Relaxed structures: F-43m BP(110) on Fd-3m C(110)

2 cells of BP(110) on 3 of C(110), with [001] along [1-1-2]; the film is strained by −3.7% and −3.7% in the plane and +1.4% along its normal. The learned potential PET-MAD placed the film on the substrate, for up to three pairs of terminations. DFT then relaxed up to 6 Å on each side of the interface, with the rest of the substrate held and the rest of the film rigid, and the same atoms of each slab alone.

The strained slab of F-43m BP(110) alone (28 B and 28 P atoms), relaxed in r2SCAN+rVV10:
56
Lattice="2.5165 3.5588 0 -5.0329 3.5588 0 0 0 34.56" pbc="T T F"
P -1.634 3.01 6.515
P -4.15 4.79 6.515
B 0.174 2.898 7.04
B -2.342 4.677 7.04
B -2.177 2.241 8.332
B -4.692 4.021 8.332
P 0.958 4.004 8.357
P -1.559 5.784 8.357
P -1.561 3.111 9.966
B 0.342 3.133 9.998
P -4.077 4.891 9.966
B -2.174 4.912 9.998
B -2.173 2.246 11.6
B -4.689 4.026 11.6
P 0.96 4.006 11.607
P -1.557 5.786 11.607
P -1.558 3.115 13.224
B 0.344 3.136 13.224
P -4.075 4.894 13.224
B -2.173 4.916 13.224
B -2.173 2.247 14.847
B -4.689 4.026 14.847
P 0.958 4.004 14.846
P -1.558 5.784 14.846
P -1.558 3.115 16.468
B 0.344 3.136 16.469
P -4.075 4.894 16.468
B -2.173 4.916 16.469
B -2.173 2.247 18.091
B -4.689 4.026 18.091
P 0.958 4.004 18.091
P -1.558 5.784 18.091
P -1.558 3.115 19.713
B 0.344 3.136 19.714
P -4.075 4.894 19.713
B -2.173 4.916 19.714
B -2.173 2.247 21.336
B -4.689 4.026 21.336
P 0.958 4.004 21.336
P -1.558 5.784 21.336
P -1.558 3.115 22.958
B 0.344 3.136 22.958
P -4.075 4.894 22.958
B -2.173 4.916 22.958
B -2.172 2.247 24.564
B -4.688 4.026 24.564
P 0.956 4.002 24.59
P -1.56 5.781 24.59
P -1.556 3.123 26.195
B 0.343 3.138 26.238
P -4.073 4.902 26.195
B -2.174 4.918 26.238
B -2.334 2.026 27.512
B -4.85 3.806 27.512
P 0.896 3.924 28.031
P -1.62 5.704 28.031
